Relaxed point defects in MgIr2S4 (Fd-3m)

Each is one defect in a periodic cell, named by the atoms that it adds and removes. Nearby atoms may have rearranged, and its site needn't be the most stable one. Unless it was free, the lattice is the bulk crystal's, which may come from another functional.

One interstitial H atom (HIr16Mg8S32, charge +1), loosely relaxed in r2SCAN:
57
Lattice="0 0 10.1519 0 -10.1519 0 10.1519 0 0" pbc="T T T"
Ir 5.084 -10.148 0.003
Ir 7.622 -7.611 0.004
Ir 0.009 -5.076 0.008
Ir 2.55 -2.538 -0.001
S 7.461 -9.986 0.165
S 5.251 -7.777 0.177
S 2.39 -4.914 0.176
S 0.175 -2.7 0.164
Mg 1.275 -8.885 1.266
Mg 6.362 -3.788 1.263
S 5.251 -9.975 2.374
S 7.454 -7.778 2.373
S 0.169 -4.899 2.376
S 2.381 -2.689 2.37
Ir 7.622 -10.147 2.539
Ir 5.086 -7.607 2.544
Ir 2.546 -5.061 2.535
Ir 0.01 -2.529 2.534
S 2.712 -7.451 2.7
S 4.928 -5.231 2.703
S 7.791 -2.368 2.701
S 9.996 -0.157 2.7
Mg 8.891 -6.365 3.786
Mg 3.823 -1.248 3.789
S 4.926 -7.449 4.921
S 2.486 -5.264 4.891
S 9.992 -2.352 4.898
S 7.785 -0.157 4.915
Ir 0.008 -10.144 5.075
Ir 2.543 -7.617 5.089
Ir 5.121 -5.068 5.084
Ir 7.633 -2.535 5.076
S 2.389 -9.978 5.237
S 7.451 -4.902 5.249
S 5.265 -2.672 5.244
S 0.167 -7.776 5.252
H 3.564 -4.547 5.635
Mg 6.361 -8.888 6.362
Mg 1.145 -3.712 6.438
S 0.174 -9.987 7.45
S 2.381 -7.781 7.461
S 5.267 -4.907 7.481
S 7.472 -2.694 7.457
Ir 0.01 -7.618 7.622
Ir 7.634 -5.075 7.617
Ir 5.097 -2.532 7.619
Ir 2.549 0 7.613
S 7.791 -7.45 7.784
S 9.993 -5.253 7.799
S 2.721 -2.374 7.778
S 4.923 -0.165 7.782
Mg 3.823 -6.364 8.904
Mg 8.895 -1.255 8.896
S 9.997 -7.451 9.994
S 7.786 -5.236 9.994
S 4.924 -2.368 9.986
S 2.707 -0.162 9.988

One interstitial H atom (HIr16Mg8S32, charge -1), loosely relaxed in r2SCAN:
57
Lattice="0 0 10.1519 0 -10.1519 0 10.1519 0 0" pbc="T T T"
H 2.578 -7.643 0.012
Ir 7.644 -7.632 0.031
Ir 0.015 -5.078 0.027
Ir 2.564 -2.558 0.026
Ir 5.114 -0.026 0.026
S 7.497 -10.01 0.189
S 5.314 -7.811 0.204
S 2.39 -4.899 0.205
S 0.189 -2.702 0.193
Mg 1.505 -8.687 1.085
Mg 6.361 -3.826 1.306
S 5.275 -10.008 2.403
S 7.49 -7.793 2.404
S 0.185 -4.914 2.404
S 2.399 -2.704 2.401
Ir 5.108 -7.633 2.568
Ir 2.562 -5.081 2.579
Ir 0.028 -2.534 2.565
Ir 7.658 -0.012 2.566
S 4.939 -5.257 2.745
S 7.809 -2.383 2.729
S 10.052 -0.143 2.693
S 2.741 -7.448 2.764
Mg 8.918 -6.362 3.826
Mg 3.834 -1.283 3.825
S 10.015 -2.382 4.934
S 7.801 -0.173 4.943
S 4.935 -7.471 4.951
S 2.717 -5.252 4.96
Ir 2.559 -7.633 5.101
Ir 5.095 -5.1 5.126
Ir 7.636 -2.556 5.106
Ir 0.026 -0.01 5.086
S 2.404 -10.011 5.25
S 0.186 -7.792 5.256
S 7.473 -4.939 5.273
S 5.258 -2.728 5.279
Mg 6.359 -8.896 6.384
Mg 1.288 -3.823 6.382
S 2.389 -7.809 7.435
S 0.189 -10.004 7.468
S 5.221 -4.974 7.522
S 7.469 -2.726 7.484
Ir 0.023 -7.629 7.639
Ir 2.566 -0.024 7.633
Ir 7.618 -5.097 7.651
Ir 5.098 -2.58 7.651
S 7.792 -7.469 7.807
S 10 -5.254 7.804
S 2.727 -2.403 7.806
S 4.943 -0.2 7.803
Mg 8.92 -1.281 8.908
Mg 3.655 -6.551 9.092
S 9.979 -7.445 10.002
S 7.785 -5.252 10.027
S 4.938 -2.404 10.019
S 2.74 -0.22 10.005

One interstitial H atom (HIr16Mg8S32, atomic moments summing to 0.8 μB), loosely relaxed in r2SCAN:
57
Lattice="0 0 10.1519 0 -10.1519 0 10.1519 0 0" pbc="T T T"
Ir 5.087 -10.14 0.012
Ir 7.62 -7.601 0.018
Ir 0.014 -5.07 0.004
Ir 2.56 -2.534 0.003
S 7.462 -9.975 0.176
S 5.246 -7.766 0.179
S 2.41 -4.913 0.155
S 0.182 -2.695 0.16
Mg 1.269 -8.888 1.264
Mg 6.33 -3.812 1.308
S 0.138 -4.895 2.347
S 5.246 -9.972 2.386
S 7.444 -7.758 2.394
S 2.376 -2.703 2.378
Ir 2.496 -5.081 2.532
Ir 0.005 -2.527 2.534
Ir 7.62 -10.134 2.551
Ir 5.062 -7.6 2.552
S 2.691 -7.461 2.69
S 4.878 -5.222 2.745
S 7.786 -2.358 2.717
S 9.996 -0.151 2.707
Mg 8.926 -6.341 3.81
Mg 3.845 -1.286 3.814
S 2.185 -5.308 4.844
S 4.878 -7.407 4.929
S 10.017 -2.345 4.9
S 7.786 -0.132 4.928
Ir 0.014 -10.148 5.082
Ir 2.496 -7.619 5.071
Ir 5.209 -5.062 5.09
Ir 7.664 -2.511 5.096
S 2.41 -9.996 5.239
S 0.138 -7.805 5.257
S 7.615 -4.877 5.275
S 5.307 -2.689 5.252
H 3.58 -4.782 5.37
Mg 6.33 -8.844 6.34
Mg 1.162 -3.725 6.426
S 2.376 -7.774 7.449
S 0.182 -9.992 7.457
S 5.307 -4.899 7.463
S 7.49 -2.679 7.473
Ir 2.56 -10.149 7.618
Ir 0.005 -7.618 7.625
Ir 7.664 -5.056 7.641
Ir 5.115 -2.528 7.624
S 7.786 -7.435 7.794
S 10.017 -5.251 7.807
S 2.736 -2.371 7.781
S 4.935 -0.154 7.787
Mg 3.845 -6.338 8.865
Mg 8.899 -1.245 8.906
S 9.996 -7.445 10.001
S 7.786 -5.224 10.02
S 4.935 -2.365 9.998
S 2.71 -0.157 9.995
